Relaxed surfaces of Hf15N16 (Im-3m)

Miller indices refer to the conventional cell with roughly a = 9.0 Å. A slab's termination, or an adsorbate's site, needn't be the most stable one. Unless it was free, the lattice is the bulk crystal's, which may come from another functional.

A (100) slab (45 Hf and 48 N atoms), relaxed in r2SCAN+rVV10 with the first 31 atoms held:
93
Lattice="9.002 0 0 0 9.002 0 0 0 26.3049" pbc="T T F"
Hf 2.213 0 12.016
Hf 6.789 0 12.016
Hf 0 2.213 12.016
N 4.501 4.501 12.001
Hf 0 6.789 12.016
N 0 0 12.106
N 4.501 0 12.053
N 2.251 2.251 12.053
Hf 4.501 2.288 12.091
N 6.752 2.251 12.053
N 0 4.501 12.053
Hf 2.288 4.501 12.091
Hf 6.714 4.501 12.091
Hf 4.501 6.714 12.091
N 2.251 6.752 12.053
N 6.752 6.752 12.053
Hf 0 0 14.304
N 2.251 0 14.304
Hf 4.501 0 14.304
N 6.752 0 14.304
N 4.501 2.198 14.304
N 0 2.251 14.304
Hf 2.288 2.288 14.304
Hf 6.714 2.288 14.304
Hf 0 4.501 14.304
N 2.198 4.501 14.304
N 6.804 4.501 14.304
Hf 2.288 6.714 14.304
Hf 6.714 6.714 14.304
N 0 6.752 14.304
N 4.501 6.804 14.304
N 0 0 7.375
N 4.501 4.501 7.432
N 4.501 0 7.515
N 2.242 2.242 7.504
N 6.76 2.242 7.504
N 0 4.501 7.515
N 2.242 6.76 7.504
N 6.76 6.76 7.504
Hf 2.198 0 7.696
Hf 6.804 0 7.696
Hf 0 2.198 7.696
Hf 4.501 2.236 7.666
Hf 2.236 4.501 7.666
Hf 6.766 4.501 7.666
Hf 0 6.804 7.696
Hf 4.501 6.766 7.666
N 2.27 0 9.792
Hf 4.501 0 9.833
N 6.732 0 9.792
Hf 2.217 2.217 9.812
N 4.501 2.243 9.81
Hf 6.785 2.217 9.812
N 0 2.27 9.792
Hf 0 4.501 9.833
N 2.243 4.501 9.81
Hf 4.501 4.501 9.766
N 6.759 4.501 9.81
N 0 6.732 9.792
Hf 2.217 6.785 9.812
N 4.501 6.759 9.81
Hf 6.785 6.785 9.812
N 0 0 16.519
Hf 2.188 0 16.547
Hf 6.814 0 16.547
Hf 0 2.188 16.547
Hf 4.501 2.278 16.524
Hf 2.278 4.501 16.524
Hf 6.724 4.501 16.524
Hf 4.501 6.724 16.524
Hf 0 6.814 16.547
N 4.501 0 16.567
N 2.25 2.25 16.583
N 6.753 2.25 16.583
N 0 4.501 16.567
N 2.25 6.753 16.583
N 6.753 6.753 16.583
N 4.501 4.501 16.744
Hf 4.501 0 18.689
Hf 2.175 2.175 18.707
Hf 6.827 2.175 18.707
Hf 0 4.501 18.689
Hf 2.175 6.827 18.707
Hf 6.827 6.827 18.707
N 2.37 0 18.789
N 6.632 0 18.789
N 0 2.37 18.789
Hf 4.501 4.501 18.824
N 0 6.632 18.789
N 4.501 2.252 18.855
N 2.252 4.501 18.855
N 6.75 4.501 18.855
N 4.501 6.75 18.855

A (310) slab (60 Hf and 64 N atoms), relaxed in r2SCAN+rVV10 with the first 40 atoms held:
124
Lattice="9.002 0 0 -4.501 14.2335 0 0 0 26.4345" pbc="T T F"
Hf -2.213 7.84 11.746
Hf 2.213 7.84 11.746
N 0 0.712 11.782
Hf 2.288 0.748 11.794
N 4.501 0.662 11.765
Hf 6.714 0.748 11.794
N 0 7.812 11.832
N 4.501 7.828 11.782
Hf 0 9.94 12.446
Hf 0 2.847 12.494
N 2.198 2.847 12.494
N 6.804 2.847 12.494
N -2.251 9.963 12.494
N 2.251 9.963 12.494
Hf 4.501 9.987 12.541
Hf 2.288 4.946 13.193
Hf 6.714 4.946 13.193
N 0 4.982 13.205
N 4.501 5.031 13.222
Hf -2.288 12.087 13.241
N 0 12.098 13.205
Hf 2.288 12.087 13.241
N 4.501 12.115 13.156
N 2.251 0 13.917
Hf 4.501 0.048 13.893
N 6.752 0 13.917
N -2.251 7.117 13.917
Hf 0 7.117 13.917
N 2.251 7.117 13.917
Hf 4.501 7.117 13.917
Hf 4.501 14.186 13.941
N 0 2.135 14.629
Hf 2.288 2.147 14.593
Hf 6.714 2.147 14.593
N 4.501 9.202 14.612
Hf -2.288 9.288 14.641
N 0 9.252 14.629
Hf 2.288 9.288 14.641
N 4.501 2.118 14.678
Hf 4.501 4.246 15.293
N 0 2.254 7.546
N 4.501 2.292 7.533
Hf 2.272 2.23 7.668
Hf 6.73 2.23 7.668
N 2.248 4.284 8.202
N 6.754 4.284 8.202
N -2.206 11.459 8.242
N 2.206 11.459 8.242
Hf 4.501 4.316 8.276
Hf 4.501 11.409 8.297
Hf 0 4.216 8.363
Hf 0 11.504 8.37
N 0 6.29 8.934
N 4.501 6.433 8.887
N 4.501 13.412 8.9
Hf 2.165 6.394 9.047
Hf 6.837 6.394 9.047
Hf -2.268 13.46 8.991
N 0 13.46 8.95
Hf 2.268 13.46 8.991
Hf 0 1.293 9.537
Hf 4.501 1.36 9.609
Hf 4.501 8.457 9.552
N 2.261 1.448 9.655
N 6.741 1.448 9.655
N -2.363 8.462 9.711
N 2.363 8.462 9.711
N 4.501 3.613 10.238
Hf -2.234 10.517 10.219
Hf 2.234 10.517 10.219
N 0 10.696 10.298
N 0 3.522 10.374
Hf 2.29 3.54 10.413
Hf 6.712 3.54 10.413
N 4.501 10.652 10.35
Hf 4.501 12.785 11.047
N 2.252 5.703 11.058
Hf 4.501 5.67 11.138
N 6.75 5.703 11.058
Hf 0 5.756 11.118
N -2.245 12.786 11.069
Hf 0 12.786 11.128
N 2.245 12.786 11.069
Hf 0 4.331 15.342
N -2.224 11.38 15.322
Hf 0 11.397 15.282
N 2.224 11.38 15.322
N 2.245 4.281 15.378
N 6.757 4.281 15.378
N 0 6.484 16.049
Hf -2.287 13.512 16.017
N 0 13.546 16.047
Hf 2.287 13.512 16.017
N 4.501 13.575 16.025
N 4.501 6.399 16.067
Hf 2.185 6.493 16.234
Hf 6.817 6.493 16.234
Hf 0 8.648 16.667
Hf 4.501 8.673 16.712
N 2.264 1.423 16.77
N 6.738 1.423 16.77
N -2.247 8.599 16.785
N 2.247 8.599 16.785
Hf 0 1.46 16.866
Hf 4.501 1.528 16.928
N 0 3.52 17.334
Hf -2.286 10.726 17.319
Hf 2.286 10.726 17.319
N 4.501 3.63 17.412
Hf 2.133 3.657 17.477
Hf 6.869 3.657 17.477
N 0 10.66 17.507
N 4.501 10.598 17.643
Hf 0 12.786 18.033
Hf 4.501 12.754 17.966
N 2.435 5.567 18.078
Hf 4.501 5.63 18.089
N 6.567 5.567 18.078
N -2.256 12.773 18.19
N 2.256 12.773 18.19
Hf 2.218 0.556 18.757
Hf 6.784 0.556 18.757
N 0 0.503 18.885
N 4.501 0.521 18.887

A (310) slab (60 Hf and 64 N atoms), relaxed in r2SCAN+rVV10 with the first 47 atoms held:
124
Lattice="9.002 0 0 -4.501 14.2335 0 0 0 27.1343" pbc="T T F"
Hf -2.213 7.84 11.746
Hf 2.213 7.84 11.746
N 0 0.712 11.782
Hf 2.288 0.748 11.794
N 4.501 0.662 11.765
Hf 6.714 0.748 11.794
N 0 7.812 11.832
N 4.501 7.828 11.782
Hf 0 9.94 12.446
Hf 0 2.847 12.494
N 2.198 2.847 12.494
N 6.804 2.847 12.494
N -2.251 9.963 12.494
N 2.251 9.963 12.494
Hf 4.501 9.987 12.541
Hf 2.288 4.946 13.193
Hf 6.714 4.946 13.193
N 0 4.982 13.205
N 4.501 5.031 13.222
Hf -2.288 12.087 13.241
N 0 12.098 13.205
Hf 2.288 12.087 13.241
N 4.501 12.115 13.156
N 2.251 0 13.917
Hf 4.501 0.048 13.893
N 6.752 0 13.917
N -2.251 7.117 13.917
Hf 0 7.117 13.917
N 2.251 7.117 13.917
Hf 4.501 7.117 13.917
Hf 4.501 14.186 13.941
N 0 2.135 14.629
Hf 2.288 2.147 14.593
Hf 6.714 2.147 14.593
N 4.501 9.202 14.612
Hf -2.288 9.288 14.641
N 0 9.252 14.629
Hf 2.288 9.288 14.641
N 4.501 2.118 14.678
Hf 4.501 4.246 15.293
N 2.251 4.27 15.34
N 6.752 4.27 15.34
N -2.198 11.387 15.34
Hf 0 11.387 15.34
N 2.198 11.387 15.34
Hf 0 4.294 15.388
N 0 6.422 16.002
N 0 2.284 7.544
N 4.501 2.329 7.543
Hf 2.275 2.281 7.68
Hf 6.727 2.281 7.68
N 2.251 4.339 8.173
N 6.751 4.339 8.173
Hf 4.501 4.346 8.274
Hf 0 4.246 8.36
N 4.501 6.456 8.924
N 0 6.306 8.955
Hf 2.173 6.426 9.049
Hf 6.829 6.426 9.049
Hf -2.212 13.469 8.974
Hf 2.212 13.469 8.974
N 0 13.58 9.023
N 4.501 13.553 9.016
Hf 0 1.342 9.516
N 2.254 1.384 9.642
Hf 4.501 1.428 9.615
N 6.748 1.384 9.642
N -2.367 8.519 9.635
N 2.367 8.519 9.635
Hf 4.501 8.476 9.725
N 4.501 3.647 10.244
Hf -2.163 10.521 10.294
Hf 2.163 10.521 10.294
Hf 2.272 3.542 10.4
Hf 6.73 3.542 10.4
N 0 3.563 10.401
N 4.501 10.574 10.412
N 0 10.693 10.494
Hf 4.501 12.681 10.922
Hf 0 12.759 10.991
Hf 4.501 5.649 11.124
N 2.25 5.702 11.051
N 6.752 5.702 11.051
Hf 0 5.776 11.103
N -2.254 12.813 11.051
N 2.254 12.813 11.051
N 4.501 6.404 16.03
Hf -2.291 13.488 16.016
N 0 13.494 16.011
Hf 2.291 13.488 16.016
N 4.501 13.498 16.017
Hf 2.191 6.486 16.196
Hf 6.812 6.486 16.196
Hf 0 1.402 16.716
N 2.248 1.436 16.723
N 6.754 1.436 16.723
Hf 0 8.625 16.662
Hf 4.501 8.673 16.74
Hf 4.501 1.39 16.771
N -2.245 8.605 16.769
N 2.245 8.605 16.769
Hf -2.293 10.725 17.348
Hf 2.293 10.725 17.348
N 0 3.503 17.525
N 4.501 3.557 17.487
N 0 10.668 17.518
Hf 2.23 3.666 17.595
Hf 6.772 3.666 17.595
N 4.501 10.632 17.633
N 2.453 5.629 18.026
N 6.549 5.629 18.026
Hf 4.501 12.796 18.006
Hf 0 12.816 18.055
Hf 4.501 5.857 18.178
N -2.26 12.722 18.217
N 2.26 12.722 18.217
Hf 2.253 0.658 18.72
Hf 6.75 0.658 18.72
N 0 0.62 18.927
N 4.501 0.601 18.996
Hf 0 2.626 19.422
Hf 4.501 2.634 19.441
N 2.235 2.665 19.559
N 6.767 2.665 19.559

A (411) slab (75 Hf and 80 N atoms), relaxed in r2SCAN+rVV10 with the first 62 atoms held:
155
Lattice="12.7308 0 0 -6.3654 13.5031 0 0 0 26.1395" pbc="T T F"
Hf 6.365 1.45 11.195
Hf 3.183 1.5 11.213
Hf 9.548 1.5 11.213
Hf 0 1.551 11.231
N -3.183 8.252 11.213
N 0 8.252 11.213
N 3.183 8.252 11.213
N 6.365 8.252 11.213
N 1.628 2.966 11.731
N 4.774 3.001 11.744
N 7.957 3.001 11.744
N 11.102 2.966 11.731
Hf -1.565 9.79 11.717
Hf 1.565 9.79 11.717
Hf 4.801 9.765 11.788
Hf 7.93 9.765 11.788
N 6.365 11.27 12.225
Hf 3.129 4.501 12.274
Hf 6.365 4.501 12.274
Hf 9.602 4.501 12.274
N 0 11.235 12.323
N -3.183 11.253 12.274
N 3.183 11.253 12.274
N -1.628 6.036 12.817
N 1.628 6.036 12.817
N 4.774 6.001 12.805
N 7.957 6.001 12.805
Hf -4.801 12.715 12.831
Hf -1.565 12.74 12.76
Hf 1.565 12.74 12.76
Hf 4.801 12.715 12.831
N 0 0.75 13.335
N 3.183 0.75 13.335
N 6.365 0.75 13.335
N 9.548 0.75 13.335
Hf -3.183 7.502 13.335
Hf 0 7.451 13.317
Hf 3.183 7.502 13.335
Hf 6.365 7.552 13.353
Hf 1.565 2.288 13.839
Hf 11.166 2.288 13.839
Hf 4.801 2.263 13.91
Hf 7.93 2.263 13.91
N -1.591 9.002 13.865
N 1.591 9.002 13.865
N 4.737 8.967 13.853
N 7.994 8.967 13.853
N 6.365 3.768 14.347
N 0 3.733 14.445
N 3.183 3.751 14.396
N 9.548 3.751 14.396
Hf -3.236 10.502 14.396
Hf 0 10.502 14.396
Hf 3.236 10.502 14.396
Hf -1.565 5.239 14.882
Hf 1.565 5.239 14.882
N -4.737 12.038 14.939
N -1.591 12.003 14.926
N 1.591 12.003 14.926
N 4.737 12.038 14.939
Hf 4.801 5.213 14.953
Hf 7.93 5.213 14.953
N -1.613 4.788 7.633
Hf -0.066 6.037 8.029
Hf 9.572 6.041 8.152
Hf 3.168 6.14 8.168
N -3.129 12.971 8.197
N 6.333 12.979 8.175
Hf 1.596 0.659 8.588
N -1.608 7.498 8.572
N 1.616 7.54 8.559
N 4.675 7.538 8.586
N 8.026 7.553 8.606
Hf 11.18 0.734 8.655
Hf 4.703 0.789 8.689
Hf 7.992 0.826 8.717
N 6.375 2.257 9.039
N -0.015 2.246 9.103
N 3.203 2.241 9.084
N 9.512 2.233 9.07
Hf 6.359 8.831 9.153
Hf -3.205 8.93 9.205
Hf 0.038 9.047 9.224
Hf 3.194 8.964 9.21
Hf -1.601 3.738 9.486
Hf 1.592 3.703 9.611
N -4.769 10.423 9.618
N -1.671 10.351 9.619
N 1.662 10.404 9.598
N 4.764 10.437 9.617
Hf 4.817 3.694 9.651
Hf 7.906 3.69 9.662
Hf 6.352 11.894 9.934
N -0.004 5.284 9.994
Hf -3.086 11.915 9.966
N 3.172 5.249 10.135
N 9.564 5.264 10.133
Hf 3.094 11.921 10.095
N 6.357 5.224 10.169
N 4.737 0.003 10.64
N -4.776 13.473 10.615
N 7.986 0.011 10.683
Hf -1.549 6.708 10.733
Hf 1.549 6.681 10.726
Hf 4.806 6.678 10.654
Hf 7.891 6.676 10.656
N 4.795 13.474 10.658
Hf 3.213 0.006 15.39
Hf 9.52 0.011 15.432
Hf 6.35 13.457 15.403
Hf 6.394 0.045 15.472
N -3.181 6.777 15.505
N 0.005 6.78 15.501
N 3.166 6.777 15.464
N 6.363 6.754 15.496
N 1.593 1.51 16.022
N 4.747 1.484 16.017
N 7.98 1.504 15.992
N 11.162 1.52 16.003
Hf 4.828 8.381 15.993
Hf -1.615 8.351 16.142
Hf 1.623 8.355 16.148
Hf 7.884 8.352 16.155
N -3.206 9.804 16.524
N 0.01 9.786 16.543
N 3.206 9.79 16.521
Hf 9.454 3.078 16.581
Hf -0.005 3.082 16.711
Hf 3.287 3.075 16.702
N 6.348 9.788 16.658
Hf -4.823 11.299 16.905
Hf -1.573 11.312 16.942
Hf 1.6 11.317 16.948
Hf 4.796 11.283 16.907
N -1.6 4.503 17.012
N 1.625 4.528 16.998
N 4.656 4.633 16.999
N 8.042 4.574 17.032
Hf 6.437 5.872 17.499
Hf 0.002 6.125 17.534
Hf 3.168 6.107 17.509
Hf 9.537 6.121 17.556
N -3.162 12.713 17.594
N 0.022 12.727 17.621
N 3.175 12.71 17.631
N 6.354 12.717 17.579
Hf 8.019 0.636 17.943
N 7.876 7.248 17.929
N -1.578 7.316 17.925
N 1.603 7.313 17.944
Hf 4.696 0.677 17.963
Hf 11.193 0.723 17.994
Hf 1.6 0.804 18.039
N -0.021 1.99 18.463
N 3.242 1.999 18.459

A (411) slab (75 Hf and 80 N atoms), relaxed in r2SCAN+rVV10 with the first 54 atoms held:
155
Lattice="12.7308 0 0 -6.3654 13.5031 0 0 0 25.6234" pbc="T T F"
N 0 0.75 11.24
N 3.183 0.75 11.24
N 6.365 0.75 11.24
N 9.548 0.75 11.24
Hf -3.183 7.502 11.24
Hf 0 7.451 11.222
Hf 3.183 7.502 11.24
Hf 6.365 7.552 11.258
Hf 1.565 2.288 11.744
Hf 11.166 2.288 11.744
Hf 4.801 2.263 11.815
Hf 7.93 2.263 11.815
N -1.591 9.002 11.77
N 1.591 9.002 11.77
N 4.737 8.967 11.758
N 7.994 8.967 11.758
N 3.183 3.751 12.301
N 6.365 3.768 12.251
N 9.548 3.751 12.301
Hf -3.236 10.502 12.301
Hf 0 10.502 12.301
Hf 3.236 10.502 12.301
N 0 3.733 12.35
Hf -1.565 5.239 12.787
Hf 1.565 5.239 12.787
N -4.737 12.038 12.844
N -1.591 12.003 12.831
N 1.591 12.003 12.831
N 4.737 12.038 12.844
Hf 4.801 5.213 12.858
Hf 7.93 5.213 12.858
Hf 6.365 13.453 13.344
Hf 3.183 0 13.362
Hf 9.548 0 13.362
Hf 6.365 0.05 13.379
N -3.183 6.752 13.362
N 0 6.752 13.362
N 3.183 6.752 13.362
N 6.365 6.752 13.362
N 1.591 1.5 13.892
N 4.737 1.465 13.88
N 7.994 1.465 13.88
N 11.139 1.5 13.892
Hf -1.565 8.264 13.937
Hf 1.565 8.264 13.937
Hf 4.801 8.29 13.865
Hf 7.93 8.29 13.865
Hf 0 3.001 14.423
Hf 3.236 3.001 14.423
Hf 9.495 3.001 14.423
N -3.183 9.752 14.423
N 0 9.77 14.373
N 3.183 9.752 14.423
N 6.365 9.735 14.472
Hf 4.77 3.9 7.664
N -4.708 10.758 7.67
N 4.717 10.763 7.669
Hf -1.523 3.936 7.768
Hf 1.552 3.862 7.753
N 0.013 5.353 7.938
N 3.17 5.3 8.03
Hf 6.365 11.929 8.011
N 6.259 5.343 8.086
N 9.687 5.316 8.135
Hf -3.233 12.065 8.169
Hf 3.234 12.06 8.177
N 8.038 0.065 8.614
Hf 7.975 6.606 8.642
N -4.73 13.491 8.622
N 4.741 13.475 8.638
N 4.692 0.012 8.694
Hf 1.569 6.703 8.727
Hf 4.73 6.738 8.716
Hf -1.53 6.748 8.75
Hf 3.249 1.51 9.049
N 0.015 8.287 9.042
Hf 6.381 1.353 9.056
Hf -0.021 1.494 9.094
N -3.186 8.188 9.105
N 3.164 8.246 9.117
N 6.37 8.205 9.109
Hf 9.504 1.454 9.186
Hf 4.774 9.722 9.508
Hf 7.962 9.686 9.478
N 1.618 2.94 9.643
N 11.105 2.988 9.61
N 7.96 2.916 9.696
N 4.79 2.994 9.677
Hf -1.544 9.677 9.695
Hf 1.545 9.68 9.676
N 6.373 11.284 9.996
Hf 6.411 4.417 10.088
N -3.199 11.239 10.142
Hf 3.134 4.483 10.188
Hf 9.555 4.461 10.186
N -0.002 11.206 10.198
N 3.205 11.244 10.156
N -1.624 6.024 10.728
N 1.621 6.029 10.745
N 4.789 5.998 10.706
N 7.952 5.991 10.686
Hf -1.538 12.706 10.689
Hf 1.524 12.696 10.677
Hf -4.799 12.721 10.76
Hf 4.815 12.704 10.766
N 1.584 4.543 14.932
Hf -1.535 11.237 14.927
Hf 1.551 11.213 14.927
Hf 4.783 11.239 14.888
Hf -4.799 11.252 14.879
N -1.592 4.531 15.001
N 4.75 4.538 14.985
N 8.029 4.573 14.996
Hf 3.237 6.06 15.465
N -3.192 12.753 15.476
N 0.013 12.751 15.515
N 3.199 12.778 15.482
N 6.355 12.77 15.503
Hf 6.359 6.048 15.593
Hf -0.048 6.145 15.569
Hf 9.518 6.072 15.697
N -1.681 7.508 15.905
Hf 7.88 0.849 16.032
Hf 4.818 0.852 16.033
N 4.796 7.565 15.975
N 7.955 7.565 16.014
Hf 1.612 0.808 16.132
N 1.613 7.442 16.073
Hf 11.137 0.845 16.194
Hf -3.115 9.085 16.449
N 9.532 2.264 16.49
Hf 6.361 9.047 16.5
N -0.022 2.299 16.571
N 3.23 2.26 16.55
Hf 3.147 9.044 16.562
N 6.367 2.174 16.703
Hf 1.617 3.721 16.888
Hf 4.779 3.808 16.963
Hf 7.909 3.797 16.991
Hf -1.537 3.898 17.044
N -1.68 10.553 17.046
N 1.683 10.579 17.012
N -4.736 10.462 17.072
N 4.741 10.462 17.096
N 6.354 5.032 17.372
N 9.539 4.999 17.446
N 0.15 5.235 17.541
N 3.111 5.173 17.541
Hf 0.005 11.701 17.458
Hf -3.245 12.037 17.503
Hf 3.255 12.02 17.509
Hf 6.37 12.07 17.521
Hf 1.719 6.538 17.988
N -4.769 13.276 17.953
N 4.77 13.285 17.956

A (211) slab (45 Hf and 48 N atoms), relaxed in r2SCAN+rVV10:
93
Lattice="7.796 0 0 0 12.7308 0 0 0 26.0252" pbc="T T F"
Hf 0.008 9.47 7.644
N 3.713 3.128 7.709
N 3.694 6.388 7.696
Hf 7.589 12.672 7.709
N 6.593 11.01 8.412
N 6.641 1.516 8.469
Hf 2.578 1.693 8.526
Hf 2.714 4.771 8.466
Hf 2.625 7.881 8.483
N 6.49 8.119 8.49
Hf 2.507 11.083 8.467
N 6.429 4.743 8.6
Hf 5.34 3.043 8.977
Hf 5.333 6.395 8.979
Hf 5.205 9.653 9.329
N 1.238 12.726 9.339
N 1.355 3.171 9.42
N 1.335 6.369 9.429
N 1.245 9.549 9.395
Hf 7.771 4.791 10.146
N 3.826 1.644 10.227
Hf 7.767 1.585 10.237
N 3.871 4.791 10.213
Hf 0.005 7.92 10.297
N 3.871 7.959 10.255
N 3.834 11.143 10.264
Hf 7.776 11.154 10.303
N 6.392 6.378 11.002
N 6.483 3.192 11.114
Hf 2.567 9.57 11.142
Hf 2.597 12.714 11.122
N 6.443 9.564 11.17
N 6.521 0.001 11.266
Hf 2.619 3.179 11.257
Hf 2.542 6.381 11.279
Hf 5.177 1.602 12.025
Hf 5.219 4.807 12.026
Hf 5.169 11.188 12.031
N 1.298 1.624 12.137
N 1.336 4.742 12.09
Hf 5.221 7.919 12.065
N 1.335 7.99 12.113
N 1.307 11.149 12.148
Hf 0 0.041 13.013
N 3.898 0.024 13.013
N 3.898 3.204 13.013
Hf 0 3.29 13.013
N 3.898 6.357 13.013
Hf 0 9.499 13.013
N 3.898 9.564 13.013
N 6.498 1.624 13.888
N 6.46 4.742 13.935
N 6.461 7.99 13.912
N 6.489 11.149 13.878
Hf 2.619 1.602 14
Hf 2.577 4.807 13.999
Hf 2.575 7.919 13.96
Hf 2.627 11.188 13.994
Hf 5.254 6.381 14.746
N 1.275 0.001 14.759
Hf 5.177 3.179 14.768
N 1.313 3.192 14.911
N 1.353 9.564 14.855
Hf 5.229 9.57 14.883
Hf 5.199 12.714 14.903
N 1.404 6.378 15.023
Hf 7.791 7.92 15.729
Hf 0.02 11.154 15.722
Hf 0.029 1.585 15.788
N 3.97 1.644 15.798
N 3.925 4.791 15.812
N 3.925 7.959 15.77
N 3.962 11.143 15.761
Hf 0.025 4.791 15.88
N 6.441 3.171 16.605
N 6.461 6.369 16.596
N 6.551 9.549 16.631
Hf 2.591 9.653 16.696
N 6.558 12.726 16.686
Hf 2.456 3.043 17.048
Hf 2.463 6.395 17.046
N 1.367 4.743 17.425
Hf 5.218 1.693 17.5
Hf 5.171 7.881 17.543
N 1.306 8.119 17.535
N 1.155 1.516 17.557
Hf 5.082 4.771 17.559
N 1.203 11.01 17.613
Hf 5.289 11.083 17.558
N 4.083 3.128 18.316
N 4.102 6.388 18.329
Hf 0.207 12.672 18.316
Hf 7.788 9.47 18.381

A (211) slab (45 Hf and 48 N atoms), relaxed in r2SCAN+rVV10 with the first 47 atoms held:
93
Lattice="7.796 0 0 0 12.7308 0 0 0 26.9226" pbc="T T F"
Hf 5.154 4.801 11.138
Hf 5.154 7.93 11.138
N 1.299 1.591 11.154
Hf 5.197 1.565 11.2
N 1.269 4.737 11.175
N 1.269 7.994 11.175
N 1.299 11.139 11.154
Hf 5.197 11.166 11.2
N 3.868 0 12.03
Hf 0.044 6.365 12.042
Hf 7.752 0 12.103
Hf 0 3.183 12.072
N 3.898 3.183 12.072
N 3.928 6.365 12.115
Hf 0 9.548 12.072
N 3.898 9.548 12.072
Hf 2.599 4.801 12.945
Hf 2.599 7.93 12.945
Hf 2.642 1.565 13.007
N 6.527 1.628 12.97
N 6.497 4.774 12.991
N 6.497 7.957 12.991
N 6.527 11.102 12.97
Hf 2.642 11.166 13.007
N 1.299 0 13.91
Hf 5.197 3.129 13.91
N 1.299 3.183 13.91
N 1.299 6.365 13.91
Hf 5.197 6.365 13.91
N 1.299 9.548 13.91
Hf 5.197 9.602 13.91
Hf 7.752 1.565 14.813
N 3.898 4.774 14.829
N 3.898 7.957 14.829
Hf 7.752 11.166 14.813
N 3.868 1.628 14.85
Hf 0 4.801 14.875
Hf 0 7.93 14.875
N 3.868 11.102 14.85
Hf 2.642 0 15.717
Hf 2.599 3.183 15.748
N 6.497 3.183 15.748
N 6.466 6.365 15.705
Hf 2.599 9.548 15.748
N 6.497 9.548 15.748
N 6.527 0 15.79
Hf 2.555 6.365 15.778
N 6.333 1.601 7.674
N 6.373 11.123 7.703
Hf 5.333 12.716 8.416
Hf 5.256 3.109 8.456
Hf 5.291 9.601 8.461
N 1.221 3.31 8.606
Hf 5.043 6.369 8.607
N 1.25 12.701 8.582
Hf 0.135 1.623 8.989
Hf 0.087 11.15 9.119
Hf 0.008 4.744 9.34
N 4.011 4.691 9.316
N 3.959 8.052 9.276
N 3.935 11.114 9.344
N 3.933 1.618 9.362
Hf 7.78 7.955 9.418
Hf 2.612 3.287 10.104
Hf 2.627 12.729 10.074
N 6.507 3.162 10.223
Hf 2.66 9.469 10.198
N 6.521 12.719 10.192
N 6.442 6.365 10.251
N 6.494 9.555 10.258
Hf 5.131 4.836 16.624
Hf 5.119 7.905 16.617
N 1.295 1.614 16.74
Hf 5.213 1.564 16.738
N 1.335 4.73 16.685
N 1.328 7.982 16.662
N 1.301 11.145 16.69
Hf 5.222 11.139 16.718
N 3.889 12.718 17.538
N 3.866 3.225 17.571
N 3.936 6.375 17.635
N 3.884 9.499 17.571
Hf 0.018 9.604 17.602
Hf 7.788 3.137 17.744
Hf 7.687 12.716 17.929
N 6.56 1.637 18.291
Hf 2.615 7.991 18.324
N 6.589 11.039 18.283
Hf 2.575 4.715 18.368
Hf 2.598 11.195 18.423
Hf 2.517 1.604 18.519
N 1.454 3.238 19.19
N 1.53 12.696 19.228
